Relaxed structures from a DFT study of these cases:
- bis(acetylacetonato)dicarbonylruthenium adsorbed on Cu2O(100) with 5.6 bridging OH per nm² (a model of copper's native oxide)
- the reaction O-H* + Ru(acac)2(CO)2 → O-Ru(acac)(CO)2* + Hacac (Ru(acac)2(CO)2 = bis(acetylacetonato)dicarbonylruthenium) on Cu2O(100) with 5.6 bridging OH per nm² (a model of copper's native oxide)
- the reaction Ru(acac)2(CO)2 → Ru(acac)(CO)2* + acac* (Ru(acac)2(CO)2 = bis(acetylacetonato)dicarbonylruthenium) on Cu2O(100) with 5.6 bridging OH per nm² (a model of copper's native oxide)
- the reaction Ru(acac)2(CO)2 → Ru(acac)2(CO)* + CO (Ru(acac)2(CO)2 = bis(acetylacetonato)dicarbonylruthenium) on Cu2O(100) with 5.6 bridging OH per nm² (a model of copper's native oxide)

They can include metastable forms and reference structures, such as a clean host or a free molecule. Learned potentials proposed many of the starting structures, and made any amorphous part.

A slab (C12Cu64H30O46Ru), relaxed in r2SCAN+rVV10 with the first 56 atoms held:
153
Lattice="11.9648 0 0 0 11.9648 0 0 0 32.5" pbc="T T F"
H 2.984 0.804 6.008
H 8.967 0.816 6.012
H 5.975 3.802 6.002
H 11.955 3.81 6.005
H 2.991 6.791 6.003
H 8.97 6.787 6
H -0.001 9.783 6.015
H 5.982 9.79 6.003
O 5.976 2.989 6.521
O 11.957 2.994 6.521
O 2.989 5.976 6.522
O 8.971 5.975 6.521
O 5.98 8.975 6.521
O 11.962 8.967 6.53
O 2.984 11.954 6.526
O 8.966 11.963 6.525
Cu 1.565 0.014 7.71
Cu 4.402 0.014 7.711
Cu 7.549 0.019 7.712
Cu 10.384 0.017 7.71
Cu 1.411 3.013 7.706
Cu 4.558 3.011 7.706
Cu 7.394 3.013 7.707
Cu 10.54 3.014 7.707
Cu 1.57 6.001 7.706
Cu 4.406 5.999 7.708
Cu 7.552 5.999 7.706
Cu 10.388 6.001 7.708
Cu 1.416 8.988 7.714
Cu 4.563 8.997 7.706
Cu 7.397 8.995 7.708
Cu 10.542 8.988 7.713
O 5.975 0.001 8.656
O 2.984 2.988 8.651
O 8.967 2.99 8.653
O 5.98 5.982 8.652
O 11.962 5.983 8.652
O 2.992 8.972 8.655
O 8.968 8.971 8.656
O 11.957 11.963 8.655
Cu 2.983 1.487 9.714
Cu 5.978 1.505 9.71
Cu 8.969 1.488 9.714
Cu 11.958 1.503 9.708
Cu 2.985 4.491 9.708
Cu 5.98 4.481 9.716
Cu 8.97 4.493 9.71
Cu 11.96 4.482 9.714
Cu 2.989 7.469 9.715
Cu 5.978 7.486 9.708
Cu 8.969 7.469 9.718
Cu 11.961 7.485 9.71
Cu 2.986 10.476 9.71
Cu 5.977 10.464 9.718
Cu 8.969 10.476 9.71
Cu 11.958 10.46 9.715
O 0.021 2.99 10.787
O 5.986 2.989 10.791
O 2.959 5.976 10.787
O 8.964 5.979 10.794
O 5.971 8.972 10.79
O 11.926 8.971 10.787
O 2.968 11.96 10.789
O 9.035 11.963 10.796
Cu 7.499 2.975 11.84
Cu 4.46 5.97 11.848
Cu 7.445 5.985 11.832
Cu 4.463 8.94 11.846
Cu 4.486 11.95 11.831
Cu 7.528 11.958 11.85
Cu 1.507 0.01 11.908
Cu 10.514 0.039 11.9
Cu 1.505 2.992 11.869
Cu 4.5 2.991 11.876
Cu 10.508 2.992 11.87
Cu 1.481 5.965 11.886
Cu 10.446 5.956 11.883
Cu 1.446 8.942 11.857
Cu 7.458 9 11.87
Cu 10.444 8.994 11.867
O 2.998 2.977 12.936
O 9.002 2.978 12.91
O 5.955 5.982 12.91
O 2.949 8.901 12.893
O 8.956 9.043 12.942
O 6.003 11.941 12.876
O 0.032 0.059 13.004
O 11.944 5.947 12.95
Cu 3.064 1.358 13.807
Cu 6.078 1.542 13.833
Cu 6.024 4.394 13.842
Cu 8.819 4.57 13.806
Cu 3.086 7.322 13.832
Cu 5.972 10.383 13.848
Cu 3.064 10.494 13.795
Cu 9.005 1.423 13.883
Cu 3.05 4.534 13.91
Cu 8.83 7.456 13.851
Cu 11.871 7.522 13.883
Cu 5.937 7.562 13.858
Cu 11.904 10.416 13.889
Cu 9.018 10.603 13.91
Cu 0.137 1.609 13.993
Cu 0.088 4.417 13.958
O 8.569 6.004 14.943
O 6.128 2.96 15.017
O 3.278 5.951 15.049
O 11.845 8.964 15.04
O 3.146 11.896 14.996
O 9.019 0.042 15.117
O 5.91 8.984 15.055
O 0.085 3.028 15.169
H 6.992 2.984 15.449
H 4.026 11.885 15.397
H 11.005 8.969 15.516
H 9.865 0.076 15.582
H 6.725 8.967 15.572
H 9.204 5.94 15.666
H 0.827 3.115 15.788
H 2.644 6.04 15.783
H 2.23 8.878 15.753
H 3.751 2.891 15.871
H 3.671 8.28 16.577
C 2.717 8.788 16.732
H 2.783 1.705 16.751
C 3.547 2.476 16.866
O 10.229 5.086 17.066
H 2.883 9.793 17.114
H 4.475 2.04 17.23
O 1.752 6.734 17.349
O 1.853 3.955 17.456
C 11.248 5.18 17.592
C 1.825 7.984 17.619
C 3.043 3.571 17.743
Ru 0.833 5.347 18.582
C 1.135 8.631 18.649
C 3.875 4.08 18.743
H 1.285 9.699 18.723
H 4.863 3.647 18.797
C 3.593 5.112 19.644
C 0.279 8.059 19.593
C 0.182 4.044 19.735
O 11.95 6.825 19.722
O 2.48 5.716 19.764
H 4.892 6.632 20.346
H 11.797 9.996 20.445
O 11.749 3.242 20.451
H 5.577 5 20.498
C 4.667 5.589 20.577
H 10.5 8.784 20.578
C 11.579 8.944 20.609
H 4.295 5.562 21.603
H 11.917 8.655 21.606

A slab (C12Cu64H30O46Ru), relaxed in r2SCAN+rVV10 with the first 56 atoms held:
153
Lattice="11.9648 0 0 0 11.9648 0 0 0 32.5" pbc="T T F"
H 2.984 0.804 6.008
H 8.967 0.816 6.012
H 5.975 3.802 6.002
H 11.955 3.81 6.005
H 2.991 6.791 6.003
H 8.97 6.787 6
H -0.001 9.783 6.015
H 5.982 9.79 6.003
O 5.976 2.989 6.521
O 11.957 2.994 6.521
O 2.989 5.976 6.522
O 8.971 5.975 6.521
O 5.98 8.975 6.521
O 11.962 8.967 6.53
O 2.984 11.954 6.526
O 8.966 11.963 6.525
Cu 1.565 0.014 7.71
Cu 4.402 0.014 7.711
Cu 7.549 0.019 7.712
Cu 10.384 0.017 7.71
Cu 1.411 3.013 7.706
Cu 4.558 3.011 7.706
Cu 7.394 3.013 7.707
Cu 10.54 3.014 7.707
Cu 1.57 6.001 7.706
Cu 4.406 5.999 7.708
Cu 7.552 5.999 7.706
Cu 10.388 6.001 7.708
Cu 1.416 8.988 7.714
Cu 4.563 8.997 7.706
Cu 7.397 8.995 7.708
Cu 10.542 8.988 7.713
O 5.975 0.001 8.656
O 2.984 2.988 8.651
O 8.967 2.99 8.653
O 5.98 5.982 8.652
O 11.962 5.983 8.652
O 2.992 8.972 8.655
O 8.968 8.971 8.656
O 11.957 11.963 8.655
Cu 2.983 1.487 9.714
Cu 5.978 1.505 9.71
Cu 8.969 1.488 9.714
Cu 11.958 1.503 9.708
Cu 2.985 4.491 9.708
Cu 5.98 4.481 9.716
Cu 8.97 4.493 9.71
Cu 11.96 4.482 9.714
Cu 2.989 7.469 9.715
Cu 5.978 7.486 9.708
Cu 8.969 7.469 9.718
Cu 11.961 7.485 9.71
Cu 2.986 10.476 9.71
Cu 5.977 10.464 9.718
Cu 8.969 10.476 9.71
Cu 11.958 10.46 9.715
O 0.067 2.991 10.794
O 5.955 2.989 10.79
O 3.014 5.978 10.787
O 8.995 5.976 10.792
O 0.013 8.971 10.794
O 5.929 8.969 10.787
O 2.954 11.962 10.789
O 8.928 11.963 10.787
Cu 1.46 0.024 11.85
Cu 10.429 0.025 11.846
Cu 7.473 2.975 11.831
Cu 10.519 2.984 11.843
Cu 10.511 5.968 11.841
Cu 7.442 8.957 11.829
Cu 10.445 8.981 11.816
Cu 1.541 3.012 11.907
Cu 4.501 2.975 11.919
Cu 1.545 5.984 11.879
Cu 4.5 5.967 11.863
Cu 7.502 5.966 11.867
Cu 1.483 8.961 11.905
Cu 4.464 8.979 11.905
Cu 4.43 11.943 11.872
Cu 7.426 11.941 11.853
O 11.929 0.073 12.907
O 8.993 2.963 12.871
O 5.996 5.935 12.923
O 0.045 5.981 12.923
O 8.943 8.973 12.88
O 5.924 11.914 12.92
O 3.024 2.999 13.015
O 2.974 8.977 12.989
Cu 8.959 1.402 13.843
Cu 6.09 1.552 13.806
Cu 6.068 4.339 13.834
Cu 9.077 4.532 13.82
Cu 9.021 7.388 13.816
Cu 11.785 7.579 13.802
Cu 6.113 10.297 13.795
Cu 8.918 10.549 13.839
Cu 11.783 10.452 13.821
Cu 2.782 1.429 13.937
Cu 11.929 1.632 13.884
Cu -0.001 4.419 13.884
Cu 3.111 7.418 13.947
Cu 6.06 7.499 13.883
Cu 2.73 10.525 13.94
Cu 3.142 4.562 13.977
O 11.489 9.014 14.931
O 8.888 -0.001 15.048
O 6.179 2.931 15.043
O 9.134 5.957 14.997
O 6.292 8.919 15.018
O 2.429 0 15.056
O 11.898 3.029 15.104
O 3.129 6.001 15.127
H 7.073 2.93 15.414
H 10.002 5.982 15.422
H 0.757 3.018 15.609
H 5.326 11.69 15.572
H 9.708 11.943 15.557
H 3.879 6.071 15.738
H 0.152 8.971 15.66
H 5.625 9.002 15.723
H 2.944 11.951 15.872
H 6.919 5.991 15.98
C 5.606 11.72 16.636
H 6.595 11.261 16.692
H 5.944 4.764 16.796
H 5.653 0.798 16.944
O 1.148 7.73 16.891
C 6.652 5.578 16.96
O 4.592 9.67 17.19
H 7.569 5.2 17.408
O 4.811 6.917 17.442
C 2.154 7.947 17.402
C 4.617 10.929 17.428
C 6.02 6.653 17.778
C 3.783 11.599 18.327
H 3.894 0.709 18.374
Ru 3.655 8.295 18.433
C 6.768 7.278 18.78
H 7.788 6.936 18.886
C 2.852 11.031 19.21
O 2.637 9.794 19.404
C 3.032 7.019 19.625
C 6.366 8.315 19.626
H 0.974 11.918 19.642
O 5.204 8.834 19.68
H 2.347 1.003 20.028
C 1.991 11.94 20.04
O 2.658 6.225 20.362
H 7.408 9.983 20.423
H 8.345 8.471 20.487
C 7.354 8.905 20.589
H 1.948 11.57 21.064
H 6.994 8.759 21.609

A slab (C12Cu64H30O46Ru), relaxed in r2SCAN+rVV10 with the first 56 atoms held:
153
Lattice="11.9648 0 0 0 11.9648 0 0 0 32.5" pbc="T T F"
H 2.984 0.804 6.008
H 8.967 0.816 6.012
H 5.975 3.802 6.002
H 11.955 3.81 6.005
H 2.991 6.791 6.003
H 8.97 6.787 6
H -0.001 9.783 6.015
H 5.982 9.79 6.003
O 5.976 2.989 6.521
O 11.957 2.994 6.521
O 2.989 5.976 6.522
O 8.971 5.975 6.521
O 5.98 8.975 6.521
O 11.962 8.967 6.53
O 2.984 11.954 6.526
O 8.966 11.963 6.525
Cu 1.565 0.014 7.71
Cu 4.402 0.014 7.711
Cu 7.549 0.019 7.712
Cu 10.384 0.017 7.71
Cu 1.411 3.013 7.706
Cu 4.558 3.011 7.706
Cu 7.394 3.013 7.707
Cu 10.54 3.014 7.707
Cu 1.57 6.001 7.706
Cu 4.406 5.999 7.708
Cu 7.552 5.999 7.706
Cu 10.388 6.001 7.708
Cu 1.416 8.988 7.714
Cu 4.563 8.997 7.706
Cu 7.397 8.995 7.708
Cu 10.542 8.988 7.713
O 5.975 0.001 8.656
O 2.984 2.988 8.651
O 8.967 2.99 8.653
O 5.98 5.982 8.652
O 11.962 5.983 8.652
O 2.992 8.972 8.655
O 8.968 8.971 8.656
O 11.957 11.963 8.655
Cu 2.983 1.487 9.714
Cu 5.978 1.505 9.71
Cu 8.969 1.488 9.714
Cu 11.958 1.503 9.708
Cu 2.985 4.491 9.708
Cu 5.98 4.481 9.716
Cu 8.97 4.493 9.71
Cu 11.96 4.482 9.714
Cu 2.989 7.469 9.715
Cu 5.978 7.486 9.708
Cu 8.969 7.469 9.718
Cu 11.961 7.485 9.71
Cu 2.986 10.476 9.71
Cu 5.977 10.464 9.718
Cu 8.969 10.476 9.71
Cu 11.958 10.46 9.715
O 5.988 2.989 10.791
O 11.963 2.99 10.791
O 2.953 5.98 10.784
O 8.961 5.977 10.793
O 0.039 8.97 10.794
O 5.992 8.967 10.784
O 2.985 11.963 10.795
O 8.95 11.962 10.791
Cu 1.453 5.993 11.846
Cu 7.501 8.948 11.836
Cu 1.485 0.015 11.86
Cu 4.472 0.002 11.877
Cu 10.45 0.003 11.851
Cu 1.494 2.977 11.866
Cu 4.504 2.969 11.874
Cu 7.472 2.973 11.878
Cu 10.477 2.985 11.877
Cu 4.444 5.942 11.853
Cu 7.463 5.929 11.859
Cu 10.452 5.977 11.866
Cu 1.529 9.036 11.879
Cu 4.521 9.018 11.881
Cu 10.509 8.963 11.862
Cu 7.463 11.961 11.873
O 11.946 0.022 12.917
O 3.003 2.977 12.928
O 8.974 2.974 12.941
O 5.947 5.873 12.9
O 11.943 5.999 12.941
O 8.998 8.944 12.907
O 3.034 9.11 12.95
O 5.967 11.941 12.942
Cu 11.962 1.622 13.837
Cu 2.836 4.581 13.808
Cu 6.067 7.442 13.828
Cu 2.876 7.51 13.823
Cu 6.117 10.295 13.768
Cu 9.014 10.524 13.848
Cu 9 1.398 13.883
Cu 2.861 1.451 13.934
Cu 6.002 1.556 13.882
Cu 5.988 4.337 13.902
Cu 0.02 4.432 13.905
Cu 9 4.545 13.889
Cu 9.019 7.371 13.86
Cu 11.957 7.585 13.874
Cu 11.953 10.401 13.851
Cu 2.917 10.629 13.974
O 2.651 6.051 14.914
O 6.167 8.876 14.974
O 2.672 0.067 15.135
O 5.937 2.939 15.107
O 11.913 3.007 15.075
O 9.002 5.969 15.07
O 11.927 9.004 15.07
O 9.026 11.931 15.062
H 7.031 8.852 15.407
H 9.879 11.925 15.516
H 3.333 6.011 15.595
H 9.833 5.965 15.563
H 0.794 9.007 15.563
H 0.713 2.942 15.665
H 6.724 2.937 15.667
H 5.317 11.323 15.827
H 3.283 0.195 15.881
H 0.281 0.13 16.023
H 7.023 11.604 16.285
C 6.003 11.49 16.659
H 11.251 1.318 16.867
O 4.187 4.799 16.931
C 11.857 0.42 17.009
H 5.965 10.594 17.286
O 4.318 0.98 17.389
H 11.256 11.569 17.409
C 5.563 0.702 17.463
C 3.809 3.852 17.461
O 1.689 1.805 17.581
C 1.071 0.728 17.882
H 7.53 1.019 18.153
C 6.509 1.362 18.256
Ru 3.402 2.417 18.561
C 1.388 11.789 18.903
H 0.743 10.925 18.988
C 6.27 2.328 19.238
O 5.147 2.839 19.555
C 2.454 3.58 19.657
H 8.364 2.383 19.777
C 2.435 11.878 19.825
O 3.287 0.854 19.899
H 7.489 3.923 19.937
C 7.419 2.841 20.058
O 1.863 4.298 20.327
H 3.6 10.343 20.719
H 1.852 10.019 20.77
C 2.613 10.792 20.846
H 7.219 2.648 21.113
H 2.59 11.232 21.845

A slab (C12Cu64H30O46Ru), relaxed in r2SCAN+rVV10 with the first 56 atoms held:
153
Lattice="11.9648 0 0 0 11.9648 0 0 0 32.5" pbc="T T F"
H 2.984 0.804 6.008
H 8.967 0.816 6.012
H 5.975 3.802 6.002
H 11.955 3.81 6.005
H 2.991 6.791 6.003
H 8.97 6.787 6
H -0.001 9.783 6.015
H 5.982 9.79 6.003
O 5.976 2.989 6.521
O 11.957 2.994 6.521
O 2.989 5.976 6.522
O 8.971 5.975 6.521
O 5.98 8.975 6.521
O 11.962 8.967 6.53
O 2.984 11.954 6.526
O 8.966 11.963 6.525
Cu 1.565 0.014 7.71
Cu 4.402 0.014 7.711
Cu 7.549 0.019 7.712
Cu 10.384 0.017 7.71
Cu 1.411 3.013 7.706
Cu 4.558 3.011 7.706
Cu 7.394 3.013 7.707
Cu 10.54 3.014 7.707
Cu 1.57 6.001 7.706
Cu 4.406 5.999 7.708
Cu 7.552 5.999 7.706
Cu 10.388 6.001 7.708
Cu 1.416 8.988 7.714
Cu 4.563 8.997 7.706
Cu 7.397 8.995 7.708
Cu 10.542 8.988 7.713
O 5.975 0.001 8.656
O 2.984 2.988 8.651
O 8.967 2.99 8.653
O 5.98 5.982 8.652
O 11.962 5.983 8.652
O 2.992 8.972 8.655
O 8.968 8.971 8.656
O 11.957 11.963 8.655
Cu 2.983 1.487 9.714
Cu 5.978 1.505 9.71
Cu 8.969 1.488 9.714
Cu 11.958 1.503 9.708
Cu 2.985 4.491 9.708
Cu 5.98 4.481 9.716
Cu 8.97 4.493 9.71
Cu 11.96 4.482 9.714
Cu 2.989 7.469 9.715
Cu 5.978 7.486 9.708
Cu 8.969 7.469 9.718
Cu 11.961 7.485 9.71
Cu 2.986 10.476 9.71
Cu 5.977 10.464 9.718
Cu 8.969 10.476 9.71
Cu 11.958 10.46 9.715
O 5.987 2.99 10.79
O 11.956 2.987 10.79
O 2.982 5.979 10.791
O 8.918 5.978 10.792
O 0.012 8.971 10.793
O 5.976 8.971 10.79
O 2.993 11.961 10.785
O 8.999 11.962 10.792
Cu 4.498 0 11.839
Cu 1.472 5.964 11.839
Cu 10.422 5.958 11.845
Cu 1.517 0.015 11.876
Cu 10.49 0.005 11.873
Cu 1.488 3.018 11.861
Cu 4.498 3.039 11.864
Cu 7.477 2.987 11.865
Cu 10.465 2.986 11.866
Cu 4.448 5.972 11.9
Cu 7.438 5.974 11.886
Cu 1.504 8.937 11.87
Cu 4.498 8.927 11.88
Cu 7.472 8.966 11.86
Cu 10.476 8.967 11.855
Cu 7.504 11.962 11.86
O 0.026 0.026 12.946
O 5.994 0.001 12.908
O 8.97 2.986 12.936
O 2.995 3.087 12.913
O 11.93 5.932 12.891
O 3.002 8.897 12.944
O 8.976 8.968 12.918
O 5.945 5.967 12.965
Cu 3.06 1.453 13.753
Cu 11.899 7.517 13.818
Cu 3.043 10.515 13.803
Cu 8.981 1.405 13.873
Cu 6.048 1.569 13.865
Cu 11.908 1.584 13.911
Cu 6.045 4.398 13.907
Cu 11.882 4.388 13.89
Cu 2.79 4.645 13.879
Cu 8.977 4.565 13.88
Cu 8.991 7.399 13.875
Cu 6.012 7.544 13.896
Cu 0.009 10.401 13.861
Cu 6.033 10.393 13.857
Cu 8.986 10.539 13.869
Cu 2.824 7.391 13.976
O 3.107 0.02 14.927
O 11.857 8.949 14.987
O 6.068 2.967 15.078
O 11.735 2.99 15.095
O 2.482 5.991 15.11
O 8.964 5.985 15.068
O 6.01 8.984 15.053
O 8.953 11.951 15.062
H 3.969 0.019 15.365
H 6.904 2.965 15.562
H 9.783 5.977 15.579
H 0.656 8.862 15.578
H 6.815 8.978 15.586
H 9.767 11.958 15.581
H 0.485 3.011 15.742
H 2.634 3.346 15.805
H 2.995 5.906 15.928
H 4.071 9.316 16.427
H 4.138 2.86 16.533
H 2.706 1.808 16.708
C 3.054 2.839 16.686
H 2.732 10.434 16.805
H 10.716 8.091 16.977
C 3.401 9.679 17.213
H 0.774 9.435 17.466
C 1.26 8.539 17.831
C 2.661 8.524 17.814
C 2.688 3.606 17.916
O 2.979 4.849 17.885
H 10.476 6.571 17.906
C 10.916 7.567 17.913
H 4.037 10.127 17.982
C 0.424 7.465 18.188
O 3.414 7.593 18.252
O 0.806 6.392 18.746
H 10.443 8.13 18.723
H 1.87 1.873 18.804
C 2.068 2.923 18.966
Ru 2.716 6.118 19.502
C 1.662 3.449 20.199
C 4.419 5.76 20.15
O 5.473 5.547 20.548
O 1.844 4.635 20.616
H 0.859 1.539 20.82
C 2.447 7.327 20.885
C 0.934 2.565 21.17
H 11.896 2.966 21.33
O 2.283 8.073 21.74
H 1.444 2.589 22.134

A slab (C12Cu64H30O46Ru), relaxed in r2SCAN+rVV10 with the first 56 atoms held:
153
Lattice="11.9648 0 0 0 11.9648 0 0 0 32.5" pbc="T T F"
H 2.984 0.804 6.008
H 8.967 0.816 6.012
H 5.975 3.802 6.002
H 11.955 3.81 6.005
H 2.991 6.791 6.003
H 8.97 6.787 6
H -0.001 9.783 6.015
H 5.982 9.79 6.003
O 5.976 2.989 6.521
O 11.957 2.994 6.521
O 2.989 5.976 6.522
O 8.971 5.975 6.521
O 5.98 8.975 6.521
O 11.962 8.967 6.53
O 2.984 11.954 6.526
O 8.966 11.963 6.525
Cu 1.565 0.014 7.71
Cu 4.402 0.014 7.711
Cu 7.549 0.019 7.712
Cu 10.384 0.017 7.71
Cu 1.411 3.013 7.706
Cu 4.558 3.011 7.706
Cu 7.394 3.013 7.707
Cu 10.54 3.014 7.707
Cu 1.57 6.001 7.706
Cu 4.406 5.999 7.708
Cu 7.552 5.999 7.706
Cu 10.388 6.001 7.708
Cu 1.416 8.988 7.714
Cu 4.563 8.997 7.706
Cu 7.397 8.995 7.708
Cu 10.542 8.988 7.713
O 5.975 0.001 8.656
O 2.984 2.988 8.651
O 8.967 2.99 8.653
O 5.98 5.982 8.652
O 11.962 5.983 8.652
O 2.992 8.972 8.655
O 8.968 8.971 8.656
O 11.957 11.963 8.655
Cu 2.983 1.487 9.714
Cu 5.978 1.505 9.71
Cu 8.969 1.488 9.714
Cu 11.958 1.503 9.708
Cu 2.985 4.491 9.708
Cu 5.98 4.481 9.716
Cu 8.97 4.493 9.71
Cu 11.96 4.482 9.714
Cu 2.989 7.469 9.715
Cu 5.978 7.486 9.708
Cu 8.969 7.469 9.718
Cu 11.961 7.485 9.71
Cu 2.986 10.476 9.71
Cu 5.977 10.464 9.718
Cu 8.969 10.476 9.71
Cu 11.958 10.46 9.715
O 6.002 2.988 10.788
O 11.899 2.99 10.786
O 3.037 5.977 10.788
O 9.021 5.978 10.795
O 6 8.969 10.79
O 11.94 8.971 10.794
O 2.971 11.963 10.793
O 8.9 11.963 10.785
Cu 1.44 0.002 11.819
Cu 1.441 2.991 11.835
Cu 4.486 2.963 11.824
Cu 4.552 5.967 11.838
Cu 1.485 8.982 11.848
Cu 7.457 3.013 11.908
Cu 10.418 3.003 11.883
Cu 1.546 5.991 11.858
Cu 7.547 5.966 11.887
Cu 10.526 5.995 11.86
Cu 7.47 8.941 11.893
Cu 4.502 8.987 11.855
Cu 10.461 8.968 11.891
Cu 4.449 11.934 11.89
Cu 7.425 11.932 11.881
Cu 10.384 11.961 11.858
O 11.897 0.002 12.885
O 2.966 2.968 12.858
O 6.042 5.933 12.928
O 0.062 6.008 12.932
O 2.994 9.027 12.905
O 8.939 3.04 12.988
O 8.962 8.951 12.962
O 5.941 11.887 12.966
Cu 2.815 1.426 13.832
Cu 11.91 1.573 13.837
Cu 5.852 4.337 13.832
Cu 0.031 4.404 13.842
Cu 3.052 4.529 13.817
Cu 3.07 7.442 13.828
Cu 0.084 7.619 13.837
Cu 2.819 10.593 13.85
Cu 8.9 1.445 13.892
Cu 5.86 1.509 13.881
Cu 9.187 4.6 13.929
Cu 9.174 7.403 13.922
Cu 5.899 7.507 13.871
Cu 5.901 10.31 13.912
Cu 0.007 10.415 13.865
Cu 8.917 10.533 13.89
O 3.063 5.976 14.937
O 2.666 0.041 15.041
O 0.032 2.979 15.033
O 8.896 0.006 15.051
O 5.755 2.935 15.053
O 9.341 6.005 15.12
O 5.892 8.889 15.09
O 0.092 9.018 15.068
H 1.779 0.051 15.425
H 4.868 2.928 15.44
H 10.23 6.039 15.5
H 0.949 9.046 15.516
H 8.068 11.962 15.547
H 11.187 3.002 15.558
H 3.762 6 15.615
H 5.099 8.867 15.655
H 6.758 6.367 15.977
H 4.841 11.122 16.041
O 0.559 6.267 16.456
H 6.28 4.822 16.674
C 6.617 5.829 16.924
C 1.49 6.72 16.956
O 3.609 9.012 17.013
C 4.59 11.153 17.105
O 4.383 6.41 17.315
H 4.369 0.215 17.384
H 7.584 5.789 17.418
C 3.458 10.225 17.411
C 5.59 6.553 17.73
H 5.468 10.796 17.654
Ru 2.778 7.433 18.111
C 2.355 10.699 18.123
H 2.297 11.768 18.267
H 11.281 10.549 18.536
C 1.334 9.934 18.706
C 6.007 7.323 18.819
O 1.305 8.668 18.837
H 7.068 7.312 19.022
C 2.308 6.056 19.249
C 0.13 10.634 19.263
H 0.319 11.689 19.445
O 3.961 8.284 19.576
C 5.22 8.119 19.658
O 2.032 5.202 19.963
H 11.772 10.143 20.18
H 5.613 9.934 20.693
H 6.954 8.763 20.782
C 5.873 8.877 20.778
H 5.468 8.527 21.729

A slab (Cu64H16O40), relaxed in r2SCAN+rVV10 with the first 56 atoms held:
120
Lattice="11.9648 0 0 0 11.9648 0 0 0 32.5" pbc="T T F"
H 2.984 0.804 6.008
H 8.967 0.816 6.012
H 5.975 3.802 6.002
H 11.955 3.81 6.005
H 2.991 6.791 6.003
H 8.97 6.787 6
H -0.001 9.783 6.015
H 5.982 9.79 6.003
O 5.976 2.989 6.521
O 11.957 2.994 6.521
O 2.989 5.976 6.522
O 8.971 5.975 6.521
O 5.98 8.975 6.521
O 11.962 8.967 6.53
O 2.984 11.954 6.526
O 8.966 11.963 6.525
Cu 1.565 0.014 7.71
Cu 4.402 0.014 7.711
Cu 7.549 0.019 7.712
Cu 10.384 0.017 7.71
Cu 1.411 3.013 7.706
Cu 4.558 3.011 7.706
Cu 7.394 3.013 7.707
Cu 10.54 3.014 7.707
Cu 1.57 6.001 7.706
Cu 4.406 5.999 7.708
Cu 7.552 5.999 7.706
Cu 10.388 6.001 7.708
Cu 1.416 8.988 7.714
Cu 4.563 8.997 7.706
Cu 7.397 8.995 7.708
Cu 10.542 8.988 7.713
O 5.975 0.001 8.656
O 2.984 2.988 8.651
O 8.967 2.99 8.653
O 5.98 5.982 8.652
O 11.962 5.983 8.652
O 2.992 8.972 8.655
O 8.968 8.971 8.656
O 11.957 11.963 8.655
Cu 2.983 1.487 9.714
Cu 5.978 1.505 9.71
Cu 8.969 1.488 9.714
Cu 11.958 1.503 9.708
Cu 2.985 4.491 9.708
Cu 5.98 4.481 9.716
Cu 8.97 4.493 9.71
Cu 11.96 4.482 9.714
Cu 2.989 7.469 9.715
Cu 5.978 7.486 9.708
Cu 8.969 7.469 9.718
Cu 11.961 7.485 9.71
Cu 2.986 10.476 9.71
Cu 5.977 10.464 9.718
Cu 8.969 10.476 9.71
Cu 11.958 10.46 9.715
O 0.005 2.989 10.787
O 5.975 2.99 10.791
O 2.998 5.977 10.789
O 8.959 5.978 10.795
O 5.972 8.971 10.79
O 11.943 8.97 10.792
O 2.981 11.962 10.79
O 8.996 11.962 10.79
Cu 1.497 2.985 11.859
Cu 4.489 2.993 11.872
Cu 7.472 2.986 11.858
Cu 10.484 2.982 11.866
Cu 1.506 5.973 11.861
Cu 4.485 5.977 11.87
Cu 7.471 5.974 11.875
Cu 10.457 5.966 11.861
Cu 1.471 8.975 11.862
Cu 4.477 8.974 11.863
Cu 7.457 8.965 11.874
Cu 10.451 8.968 11.865
Cu 1.5 11.956 11.877
Cu 4.482 11.956 11.853
Cu 7.501 11.962 11.858
Cu 10.482 11.96 11.872
O 2.989 2.993 12.934
O 8.977 2.983 12.916
O -0.001 5.956 12.915
O 5.976 5.978 12.945
O 2.971 8.977 12.918
O 8.956 8.972 12.94
O 0.008 11.956 12.95
O 5.993 11.958 12.903
Cu 3.025 1.42 13.878
Cu 8.987 1.411 13.864
Cu 0.021 1.573 13.88
Cu 5.996 1.554 13.867
Cu 0.038 4.397 13.883
Cu 5.984 4.401 13.884
Cu 3.012 4.561 13.886
Cu 8.96 4.558 13.859
Cu 3.022 7.408 13.865
Cu 8.977 7.394 13.882
Cu 11.92 7.523 13.868
Cu 5.964 7.558 13.881
Cu 5.988 10.398 13.867
Cu 11.938 10.372 13.88
Cu 3.004 10.544 13.873
Cu 8.992 10.546 13.887
O 3.114 5.992 15.045
O 2.986 -0.001 15.053
O 8.984 0.005 15.068
O 0.018 2.985 15.077
O 5.952 2.968 15.05
O 8.939 5.968 15.058
O 11.925 8.941 15.055
O 5.918 8.988 15.052
H 11.094 8.95 15.545
H 9.812 0.03 15.563
H 0.844 2.957 15.575
H 6.743 2.972 15.602
H 9.756 5.932 15.571
H 2.362 6.02 15.647
H 6.699 8.977 15.617
H 3.783 11.95 15.597
